Relaxed structures from a DFT study of these cases:
- Si on Ga's site near the interface of amorphous HfO2 on amorphous InGa3Zn2O8
- Si on Ga's site with added H near the interface of amorphous HfO2 on amorphous InGa3Zn2O8

They can include metastable forms and reference structures, such as a clean host or a free molecule. Learned potentials proposed many of the starting structures, and made any amorphous part.

A periodic cell (Ga29HHf40In10O160SiZn20, charge +2), relaxed in r2SCAN:
261
Lattice="11 0 0 0 11 0 0 0 25.96" pbc="T T T"
O 6.312 8.376 0.011
Ga 0.887 4.827 0.207
O 0.627 1.293 0.347
Ga 1.833 9.327 0.547
O 4.532 5.717 0.727
O 4.298 10.962 0.65
O 0.574 8.011 0.816
O 3.471 8.434 0.905
Zn 4.779 1.865 0.97
O 10.294 5.813 0.953
In 9.727 2.418 1.069
O 7.717 9.924 1.344
Zn 7.292 0.822 1.724
O 1.849 5.485 1.698
O 7.196 5.847 1.716
Zn 7.102 7.942 1.786
In 9.807 9.786 1.831
O 1.052 10.339 1.931
Ga 1.407 1.272 2.095
O 6.226 2.6 2.13
Zn 5.718 4.553 2.068
Ga 4.52 9.747 2.08
O 3.165 1.998 2.154
Ga 0.525 6.759 2.283
O 9.063 7.753 2.348
O 0.601 3.01 2.351
O 9.352 0.84 2.454
Ga 8.919 5.598 2.526
In 3.48 6.744 2.45
O 8.921 3.708 2.551
Zn 2.644 3.808 2.683
O 5.242 8.051 2.854
O 5.788 0.035 2.979
O 1.725 7.845 3.17
O 4.247 4.872 3.37
O 3.373 10.14 3.477
Zn 7.562 2.854 3.596
O 10.611 5.773 3.568
Zn 4.064 0.993 3.672
Ga 1.536 9.659 3.725
Ga 0.17 4.038 3.858
O 1.197 0.741 4.046
O 10.312 9.619 4.001
O 8.198 6.035 4.298
In 10.101 0.775 4.47
In 9.068 7.936 4.504
Ga 6.759 10.627 4.462
O 1.905 4.176 4.574
Ga 5.452 7.862 4.698
O 7.104 8.862 4.71
O 8.037 0.947 4.927
O 3.457 6.854 4.876
O 10.254 2.917 5
O 6.627 3.518 5.094
Ga 3.456 5.008 5.142
O 3.72 1.95 5.245
Ga 7.201 5.167 5.516
O 1.635 9.337 5.597
O 5.889 6.415 5.709
O 5.905 0.212 5.992
In 1.91 1.303 5.979
Zn 5.083 2.883 6.144
Ga 2.719 7.987 6.09
O 4.542 8.671 6.324
O 10.799 0.332 6.523
O 9.7 7.922 6.516
Zn 0.008 9.335 6.638
Ga 7.495 1.105 6.739
Ga 10.449 3.376 6.754
O 4.089 4.51 6.827
O 10.59 5.161 7.072
Ga 4.721 10.364 7.065
O 7.938 5.14 7.239
O 3.063 0.099 7.388
O 1.034 2.627 7.35
Zn 5.595 7.223 7.385
Ga 9.165 6.5 7.547
O 6.329 2.303 7.563
O 9.104 2.318 7.584
O 1.952 7.413 7.668
O 8.317 10.776 7.837
Ga 9.978 0.636 8.204
Zn 0.903 5.79 8.23
O 7.344 7.589 8.247
O 5.747 10.313 8.605
In 7.689 3.607 8.655
Ga 4.217 4.692 8.732
O 0.41 9.973 8.65
Ga 7.456 9.375 8.781
O 4.495 6.657 8.883
Ga 2.22 10.473 8.889
Zn 5.563 1.455 9.11
Zn 1.733 2.755 9.07
O 3.747 2.93 9.147
O 10.03 6.506 9.242
Ga 2.763 7.419 9.379
O 3.397 9.203 9.543
O 6.013 4.619 9.578
O 2.283 5.518 9.597
O 2.023 0.902 10.008
O 9.955 0.972 10.07
O 7.234 2.07 10.082
In 6.36 6.638 10.108
Ga 10.801 9 10.115
O 8.982 9.224 10.079
O 8.806 4.317 10.462
O 1.234 7.899 10.545
O 6.46 8.806 10.488
Si 9.473 5.83 10.632
Ga 4.877 9.878 10.556
O 4.958 0.705 10.738
O 0.853 3.341 10.684
Ga 8.343 0.918 10.993
In 3.519 2.082 11.137
Zn 0.605 0.694 11.238
O 8.265 6.776 11.181
Ga 1.723 4.899 11.389
Zn 7.11 3.414 11.581
O 10.738 5.597 11.627
Ga 7.98 8.827 11.631
O 3.402 4.084 11.695
O 5.23 6.612 11.854
O 0.173 9.786 11.851
In 10.213 3.168 12.094
O 7.801 10.63 12.198
O 4.437 9.442 12.288
O 8.339 2.085 12.49
Ga 4.715 5.026 12.501
Ga 1.138 8.144 12.462
O 1.986 6.398 12.725
O 2.863 1.155 12.857
O 0.062 1.39 12.963
O 5.962 3.79 13
Zn 5.509 8.104 13.099
H 7.731 7.176 13.234
O 1.102 3.9 13.25
O 7.521 8.12 13.299
O 10.572 7.63 13.44
Zn 10.333 10.547 13.437
Zn 3.386 10.366 13.516
O 9.508 4.343 13.701
Hf 0.068 5.655 13.823
O 2.166 8.693 13.98
Hf 7.4 0.881 14.105
Hf 1.763 2.233 14.098
O 4.205 5.308 14.28
Hf 3.087 6.937 14.648
O 8.833 10.704 14.723
O 5.707 1.88 14.927
O 4.881 7.907 14.897
Zn 9.621 8.004 15.062
O 0.236 10.453 15.149
Hf 5.27 3.828 15.178
O 6.16 10.464 15.18
O 8.54 2.159 15.295
O 1.529 5.758 15.254
O 3.127 3 15.426
O 3.032 10.904 15.35
O 6.998 4.93 15.566
O 9.988 5.949 15.611
Hf 8.849 4.194 15.686
O 0.692 1.923 15.768
Hf 9.963 0.837 16.097
O 8.056 8.018 16.13
Hf 1.627 9.487 16.119
Hf 4.74 0.553 16.292
Hf 6.157 8.713 16.328
O 2.643 7.655 16.555
O 10.908 8.107 16.696
O 10.975 4.043 16.947
Hf 0.624 6.168 17.049
Hf 1.873 2.996 17.173
O 5.276 3.949 17.17
O 4.668 9.726 17.35
O 5.457 7.162 17.541
O 8.406 4.299 17.646
O 9.87 10.402 17.554
O 6.038 1.121 17.727
O 3.515 1.765 17.815
Hf 6.751 5.542 17.85
O 9.575 1.859 17.854
Hf 8.973 8.531 17.917
O 2.075 10.136 17.878
O 2.153 4.865 17.964
O 7.226 9.553 18.083
Hf 3.642 8.05 18.402
O 1.064 1.776 18.616
O 8.146 6.804 18.705
Hf 10.062 3.654 18.825
Hf 5.268 2.771 18.861
O 10.719 5.755 18.855
O 1.655 7.537 18.994
Hf 10.175 0.48 19.246
Hf 2.691 0.484 19.334
Hf 6.562 0.024 19.415
O 6.082 4.699 19.492
O 3.834 6.412 19.634
O 10.101 8.376 19.596
O 6.978 2.092 19.849
Hf 1.786 5.634 19.91
O 4.668 0.93 20.007
O 3.488 9.417 19.974
O 8.833 4.492 20.188
O 0.826 10.725 20.172
O 8.487 10.793 20.164
O 0.734 3.919 20.272
O 4.151 3.415 20.436
Hf 9.442 6.435 20.446
O 9.878 2.104 20.463
Hf 0.891 8.732 20.556
O 2.365 1.595 21.131
O 6.235 9.799 21.052
Hf 4.737 5.3 21.191
Hf 7.655 3.276 21.331
O 0.399 6.735 21.272
O 8.092 7.664 21.342
Hf 0.576 2.344 21.53
O 2.667 5.574 21.73
Hf 4.412 9.03 21.848
Hf 8.194 9.6 21.878
Hf 4.205 2.002 22.035
O 6.629 4.882 22.012
O 5.325 7.169 21.993
O 10.34 9.441 21.977
O 2.323 8.406 22.065
O 9.123 5.623 22.422
O 6.228 2.13 22.506
O 4.202 10.944 22.507
O 4.24 3.968 22.906
Hf 7.263 6.644 22.95
O 8.707 2.803 22.985
O 0.485 3.499 23.131
Hf 1.661 6.74 23.079
O 0.458 0.94 23.216
O 7.299 8.662 23.541
O 8.74 10.745 23.528
Hf 10.743 10.151 23.793
Hf 9.646 4.391 23.925
O 3.186 1.7 24.025
O 0.38 8.183 23.974
O 4.304 8.897 23.997
Hf 7.109 2.167 24.411
O 3.135 6.345 24.391
O 0.346 5.772 24.516
O 5.83 5.949 24.473
Hf 3.94 10.834 24.545
O 6.082 0.271 24.661
Hf 1.279 2.18 24.657
O 8.554 6.444 24.703
Hf 4.157 4.466 24.801
O 1.923 10.258 24.936
O 8.054 3.86 25.14
Hf 7.533 9.956 25.178
O 5.432 2.976 25.394
Hf 10.227 7.334 25.397
Hf 4.667 7.443 25.354
O 10.698 3.478 25.531
O 2.351 3.808 25.487
O 9.646 9.383 25.534
Zn 7.221 5.445 25.821
O 8.201 1.209 25.887

A periodic cell (Ga29HHf40In10O160SiZn20, charge +2), relaxed in r2SCAN:
261
Lattice="11 0 0 0 11 0 0 0 25.96" pbc="T T T"
O 6.299 8.402 0.012
Ga 0.864 4.865 0.211
O 0.605 1.332 0.37
Ga 1.813 9.356 0.559
O 4.506 5.751 0.736
O 4.281 10.993 0.667
O 0.582 8.015 0.809
O 3.455 8.467 0.927
Zn 4.748 1.896 0.986
O 10.261 5.842 0.97
In 9.703 2.457 1.088
O 7.683 9.969 1.349
Zn 7.262 0.859 1.734
O 1.819 5.518 1.71
O 7.178 5.881 1.702
Zn 7.088 7.978 1.793
In 9.774 9.838 1.844
O 1.01 10.364 1.938
Ga 1.375 1.303 2.116
O 6.203 2.626 2.14
Zn 5.703 4.586 2.054
Ga 4.501 9.778 2.101
O 3.134 2.027 2.178
Ga 0.487 6.788 2.296
O 9.062 7.812 2.347
O 0.568 3.042 2.384
O 9.33 0.878 2.477
Ga 8.887 5.619 2.523
In 3.454 6.783 2.456
O 8.884 3.732 2.582
Zn 2.604 3.845 2.679
O 5.24 8.082 2.865
O 5.754 0.065 3.007
O 1.679 7.869 3.2
O 4.233 4.886 3.356
O 3.328 10.169 3.476
Zn 7.513 2.88 3.621
O 10.563 5.806 3.589
Zn 4.024 1.016 3.697
Ga 1.488 9.688 3.731
Ga 0.142 4.074 3.89
O 10.298 9.661 4.034
O 1.159 0.772 4.064
O 8.116 6.107 4.253
In 10.071 0.817 4.501
In 9.065 7.963 4.511
Ga 6.721 10.641 4.488
O 1.881 4.263 4.573
Ga 5.468 7.857 4.71
O 7.1 8.883 4.733
O 3.49 6.898 4.829
O 8.007 0.961 4.936
O 10.247 2.956 5.053
O 6.58 3.569 5.114
Ga 3.463 5.046 5.11
O 3.681 1.961 5.284
Ga 7.204 5.213 5.519
O 1.638 9.386 5.608
O 5.863 6.423 5.771
O 5.872 0.238 6.019
In 1.873 1.294 6.006
Ga 2.761 8.05 6.037
Zn 5.056 2.9 6.168
O 4.551 8.711 6.315
O 9.716 7.939 6.522
O 10.832 0.343 6.588
Zn 0.02 9.34 6.661
Ga 7.478 1.105 6.754
Ga 10.392 3.411 6.821
O 3.944 4.514 6.833
O 10.653 5.212 7.115
Ga 4.705 10.389 7.117
O 8.084 5.143 7.151
O 1.048 2.724 7.351
Zn 5.602 7.283 7.437
O 3.022 0.101 7.45
O 9.062 2.256 7.532
O 6.33 2.314 7.574
Ga 9.239 6.532 7.593
O 2.034 7.378 7.598
Zn 1.292 5.59 7.832
O 8.283 10.742 7.834
Ga 9.915 0.602 8.222
O 7.378 7.545 8.284
In 7.719 3.666 8.606
O 5.735 10.191 8.622
Ga 4.221 4.729 8.711
O 0.353 9.834 8.714
Ga 7.448 9.335 8.811
O 4.485 6.725 8.917
Ga 2.149 10.409 8.922
Zn 1.932 2.573 8.975
Zn 5.559 1.642 9.18
O 3.837 2.905 9.185
O 6.008 4.711 9.314
O 9.908 6.795 9.419
Ga 2.763 7.408 9.358
O 2.344 5.42 9.491
O 9.585 4.144 9.624
O 3.345 9.196 9.596
H 0.04 3.557 10.044
O 1.983 0.855 10.051
O 9.875 0.984 10.067
Ga 10.673 8.656 10.052
O 7.164 2.407 10.207
In 6.385 6.6 10.15
O 8.903 9.251 10.158
Si 9.596 5.533 10.457
O 1.268 7.756 10.542
O 6.457 8.736 10.521
O 0.841 3.278 10.579
Ga 4.874 9.828 10.554
O 4.984 0.661 10.673
Ga 8.261 1.18 10.975
O 8.097 5.613 11.116
Zn 0.478 0.452 11.162
In 3.565 2.008 11.197
Ga 1.75 4.95 11.3
O 10.785 5.391 11.583
O 3.342 4.029 11.675
Ga 7.868 9.163 11.711
Zn 7.368 3.843 11.836
O 0.075 9.602 11.809
O 5.205 6.516 11.859
O 7.555 10.927 12.153
O 4.552 9.357 12.314
In 10.389 2.996 12.414
Ga 1.142 8.07 12.444
O 8.439 2.262 12.494
Ga 4.654 4.954 12.53
O 1.992 6.308 12.716
O 3.039 1.064 12.902
O 0.204 1.165 12.958
O 5.921 3.737 13.047
Zn 5.693 7.978 13.102
O 7.662 8.076 13.103
O 1.164 3.711 13.364
O 10.61 7.499 13.427
Zn 10.375 10.345 13.476
Zn 3.502 10.243 13.566
O 9.554 4.337 13.777
Hf 0.152 5.592 13.863
O 2.161 8.653 13.957
Hf 7.347 0.917 14.119
Hf 1.886 1.998 14.211
O 4.186 5.289 14.311
Zn 8.972 7.635 14.491
O 8.823 10.74 14.635
Hf 3.137 6.965 14.677
O 4.93 7.917 14.885
O 5.7 1.91 14.989
Hf 5.296 3.858 15.22
O 0.238 10.463 15.168
O 6.146 10.508 15.194
O 8.534 2.177 15.298
O 1.572 5.762 15.292
O 2.981 10.948 15.329
O 3.159 2.931 15.482
O 7.024 4.939 15.608
O 9.978 5.98 15.606
O 0.681 1.895 15.826
Hf 8.89 4.189 15.766
Hf 9.941 0.825 16.086
O 8.016 7.99 16.08
Hf 1.545 9.438 16.183
Hf 4.691 0.601 16.315
Hf 6.155 8.761 16.365
O 2.7 7.687 16.561
O 10.968 8.104 16.8
O 10.924 4.046 16.942
Hf 0.591 6.172 17.049
Hf 1.849 3.002 17.203
O 5.257 3.996 17.211
O 4.668 9.78 17.389
O 9.886 10.406 17.542
O 5.457 7.204 17.573
O 6.021 1.161 17.728
O 8.384 4.291 17.706
O 3.493 1.779 17.846
Hf 9.054 8.499 17.806
O 9.567 1.86 17.855
Hf 6.744 5.566 17.874
O 2.057 10.162 17.889
O 2.118 4.866 17.981
O 7.285 9.581 18.032
Hf 3.645 8.067 18.431
O 1.048 1.818 18.657
O 8.168 6.824 18.674
Hf 5.261 2.793 18.886
Hf 10.053 3.656 18.862
O 10.713 5.762 18.867
O 1.666 7.559 19.023
Hf 10.152 0.481 19.247
Hf 6.556 0.026 19.384
Hf 2.683 0.5 19.36
O 6.095 4.715 19.529
O 3.83 6.413 19.637
O 10.085 8.405 19.578
O 6.965 2.102 19.861
Hf 1.771 5.653 19.922
O 4.659 0.95 20.018
O 3.476 9.446 19.99
O 8.837 4.513 20.224
O 0.809 10.749 20.185
O 8.462 10.824 20.166
O 0.718 3.942 20.308
Hf 9.426 6.472 20.444
O 9.869 2.112 20.466
O 4.137 3.44 20.453
Hf 0.868 8.753 20.557
O 6.212 9.813 21.027
O 2.354 1.608 21.151
Hf 4.721 5.325 21.212
Hf 7.624 3.306 21.336
O 0.378 6.765 21.278
O 8.064 7.689 21.336
Hf 0.56 2.352 21.541
O 2.651 5.609 21.743
Hf 4.397 9.061 21.862
Hf 8.166 9.626 21.87
O 6.611 4.911 22.04
O 5.302 7.199 22
O 10.309 9.466 21.975
Hf 4.191 2.027 22.05
O 2.304 8.44 22.076
O 9.109 5.671 22.438
O 6.209 2.162 22.522
O 4.2 10.973 22.526
O 4.218 3.995 22.921
O 8.688 2.834 22.983
Hf 7.247 6.679 22.957
O 0.465 3.515 23.144
Hf 1.642 6.777 23.088
O 0.438 0.962 23.233
O 7.261 8.701 23.533
O 8.714 10.77 23.531
Hf 10.711 10.177 23.793
Hf 9.634 4.418 23.921
O 3.165 1.728 24.04
O 0.352 8.215 23.978
O 4.28 8.928 24.013
Hf 7.091 2.204 24.424
O 3.111 6.377 24.405
O 0.324 5.804 24.526
O 5.802 5.982 24.479
Hf 3.92 10.865 24.563
O 6.064 0.308 24.68
Hf 1.257 2.208 24.674
O 8.527 6.499 24.713
Hf 4.133 4.499 24.813
O 1.906 10.292 24.954
O 8.038 3.901 25.136
Hf 7.51 9.986 25.18
O 5.412 3.013 25.414
Hf 10.206 7.37 25.41
Hf 4.648 7.474 25.365
O 10.675 3.513 25.545
O 2.329 3.838 25.503
O 9.627 9.418 25.547
Zn 7.203 5.485 25.811
O 8.187 1.253 25.899

A periodic cell (Ga29HHf40In10O160SiZn20, charge +2), relaxed in r2SCAN:
261
Lattice="11 0 0 0 11 0 0 0 25.96" pbc="T T T"
O 6.296 8.391 0.015
Ga 0.893 4.836 0.179
O 0.629 1.292 0.333
Ga 1.839 9.329 0.523
O 4.295 10.944 0.643
O 4.543 5.716 0.71
O 0.549 8.041 0.834
Zn 4.793 1.846 0.942
O 10.309 5.818 0.941
O 3.464 8.417 0.891
In 9.754 2.396 1.049
O 7.737 9.912 1.343
Zn 7.31 0.806 1.711
O 1.859 5.479 1.676
O 7.21 5.827 1.704
Zn 7.115 7.926 1.765
In 9.826 9.761 1.815
O 1.078 10.338 1.917
Zn 5.734 4.527 2.006
Ga 1.426 1.256 2.077
O 3.183 1.976 2.134
O 6.246 2.573 2.105
Ga 4.531 9.716 2.056
Ga 0.544 6.751 2.272
O 9.061 7.726 2.341
O 9.373 0.822 2.445
O 0.628 2.991 2.35
In 3.499 6.715 2.422
O 8.959 3.699 2.519
Ga 8.943 5.588 2.498
Zn 2.646 3.789 2.64
O 5.262 8.019 2.825
O 5.802 0.004 2.958
O 1.751 7.817 3.172
O 4.279 4.815 3.321
Zn 7.59 2.861 3.533
O 3.394 10.091 3.468
Zn 4.062 0.949 3.634
O 10.639 5.758 3.557
Ga 1.547 9.635 3.705
Ga 0.2 4.023 3.855
O 1.228 0.708 4.037
O 10.35 9.576 3.975
O 8.233 5.985 4.287
In 10.135 0.746 4.446
Ga 6.787 10.571 4.421
In 9.101 7.891 4.492
O 1.943 4.151 4.558
Ga 5.487 7.793 4.657
O 7.128 8.809 4.694
O 3.515 6.793 4.83
O 8.087 0.843 4.939
O 10.284 2.889 4.991
O 6.713 3.43 5.09
Ga 3.526 4.938 5.087
O 3.736 1.852 5.243
Ga 7.248 5.098 5.501
O 1.659 9.298 5.585
O 5.935 6.352 5.674
O 5.92 0.169 5.95
In 1.933 1.209 5.989
Ga 2.749 7.935 6.015
Zn 5.171 2.723 6.069
O 4.575 8.602 6.295
O 10.827 0.281 6.488
O 9.723 7.874 6.512
Zn 0.037 9.282 6.642
Ga 7.522 0.992 6.722
Ga 10.526 3.338 6.739
O 4.234 4.39 6.722
O 10.643 5.131 7.015
Ga 4.74 10.302 7.01
O 7.967 5.08 7.231
Zn 5.699 7.206 7.334
O 3.089 0 7.402
O 1.091 2.568 7.352
Ga 9.185 6.448 7.537
O 6.39 2.211 7.572
O 9.218 2.277 7.63
O 2.031 7.342 7.612
O 8.353 10.72 7.859
Ga 10.032 0.594 8.18
Zn 0.894 5.769 8.226
O 7.368 7.554 8.273
In 7.783 3.518 8.647
Ga 4.486 4.533 8.568
O 0.438 9.984 8.636
O 5.756 10.228 8.551
O 4.563 6.489 8.779
Ga 7.452 9.335 8.84
Ga 2.247 10.43 8.919
Zn 5.762 1.207 9.111
Zn 1.726 2.738 9.099
O 3.715 2.981 9.143
O 10 6.344 9.232
Ga 2.935 7.317 9.25
O 6.127 4.538 9.549
O 3.33 9.089 9.669
O 2.057 5.758 9.769
O 2.094 0.89 10.004
O 10.032 0.654 10.119
O 7.324 1.968 10.072
In 6.364 6.591 10.124
O 8.871 9.188 10.188
Ga 10.639 9.576 10.277
H 0.458 7.191 10.37
O 8.814 4.214 10.511
O 6.395 8.772 10.514
Si 9.416 5.76 10.645
O 0.822 8.054 10.611
O 4.961 0.619 10.722
O 0.837 3.313 10.706
Ga 4.817 9.784 10.709
Ga 8.411 0.863 11.057
In 3.648 2.118 11.114
O 8.204 6.688 11.156
Zn 0.965 0.835 11.522
Ga 1.684 4.892 11.46
Zn 7.127 3.385 11.57
O 10.695 5.599 11.64
O 3.373 4.093 11.691
O 5.115 6.64 11.784
Ga 7.876 8.785 11.751
O 0.288 9.967 12.013
In 10.195 3.193 12.149
O 7.763 10.643 12.261
O 4.398 9.388 12.425
O 8.345 2.085 12.506
Ga 4.686 5.053 12.485
Ga 1.01 8.225 12.578
O 1.913 6.501 12.744
O 2.769 1.161 12.772
O 5.909 3.776 12.927
O 0.022 1.476 13.067
Zn 5.561 8.008 13.187
O 1.119 3.962 13.256
O 7.468 8.116 13.358
O 10.455 7.665 13.452
Zn 10.278 10.616 13.533
Zn 3.366 10.372 13.613
O 9.515 4.366 13.738
Hf 0.032 5.717 13.85
Hf 7.368 0.887 14.141
Hf 1.779 2.29 14.136
O 2.07 8.737 14.083
O 4.195 5.36 14.26
Zn 8.875 7.676 14.602
Hf 3.054 6.987 14.675
O 8.799 10.736 14.809
O 5.679 1.934 14.921
O 4.821 7.956 14.962
Hf 5.273 3.889 15.177
O 6.112 10.517 15.206
O 0.254 10.603 15.188
O 8.51 2.203 15.309
O 1.497 5.787 15.269
O 3.13 3.054 15.439
O 2.992 10.991 15.378
O 6.996 4.968 15.542
O 9.923 6.021 15.603
Hf 8.843 4.223 15.718
O 0.67 2.048 15.775
Hf 9.949 0.917 16.128
O 7.929 7.898 16.214
Hf 1.488 9.477 16.176
Hf 4.699 0.63 16.304
Hf 6.115 8.787 16.383
O 2.605 7.676 16.586
O 10.908 8.149 16.782
O 10.921 4.106 16.962
Hf 0.587 6.226 17.053
Hf 1.853 3.054 17.197
O 5.254 4.025 17.157
O 4.67 9.83 17.436
O 5.407 7.248 17.599
O 9.91 10.455 17.565
O 6.037 1.209 17.711
O 8.365 4.352 17.666
O 3.499 1.827 17.824
Hf 6.746 5.647 17.845
Hf 9.035 8.55 17.84
O 9.54 1.908 17.885
O 2.077 10.138 17.902
O 2.121 4.918 17.974
O 7.285 9.644 18.027
Hf 3.598 8.12 18.419
O 1.048 1.813 18.615
O 8.149 6.868 18.723
Hf 5.271 2.84 18.845
Hf 10.032 3.708 18.843
O 10.699 5.806 18.869
O 1.626 7.588 19.024
Hf 2.685 0.518 19.332
Hf 10.143 0.515 19.268
Hf 6.549 0.065 19.374
O 6.049 4.791 19.468
O 10.075 8.44 19.596
O 3.796 6.476 19.657
O 6.964 2.148 19.846
Hf 1.763 5.686 19.917
O 4.665 0.969 19.993
O 3.439 9.475 20.006
O 8.808 4.547 20.199
O 0.804 10.787 20.195
O 8.453 10.858 20.183
O 0.718 3.957 20.271
O 4.156 3.452 20.43
Hf 9.424 6.492 20.444
O 9.856 2.158 20.477
Hf 0.872 8.784 20.564
O 6.213 9.813 21.006
O 2.373 1.628 21.128
Hf 4.728 5.339 21.175
Hf 7.664 3.296 21.336
O 0.381 6.782 21.283
O 8.072 7.697 21.354
Hf 0.578 2.37 21.514
O 2.65 5.591 21.735
Hf 4.405 9.057 21.838
Hf 8.159 9.635 21.866
Hf 4.217 2.027 22.015
O 6.624 4.905 21.998
O 5.315 7.194 21.999
O 10.312 9.468 21.979
O 2.311 8.438 22.075
O 9.112 5.65 22.435
O 6.238 2.149 22.511
O 4.221 10.969 22.503
O 4.242 3.985 22.894
Hf 7.251 6.664 22.946
O 8.717 2.809 22.987
O 0.49 3.512 23.123
Hf 1.658 6.77 23.07
O 0.451 0.954 23.205
O 7.26 8.694 23.533
O 8.716 10.77 23.527
Hf 10.723 10.174 23.785
Hf 9.653 4.4 23.911
O 3.191 1.718 24.019
O 0.376 8.209 23.979
O 4.294 8.916 23.99
Hf 7.122 2.178 24.407
O 3.126 6.353 24.393
O 0.342 5.79 24.505
O 5.825 5.96 24.461
Hf 3.941 10.854 24.534
Hf 1.282 2.185 24.64
O 6.08 0.294 24.678
O 8.537 6.498 24.712
Hf 4.155 4.472 24.785
O 1.927 10.276 24.925
O 8.058 3.883 25.123
Hf 7.526 9.962 25.172
Hf 4.661 7.454 25.328
O 5.439 2.992 25.394
Hf 10.225 7.347 25.39
O 10.704 3.485 25.519
O 2.354 3.813 25.477
O 9.637 9.397 25.522
Zn 7.22 5.462 25.801
O 8.216 1.219 25.885
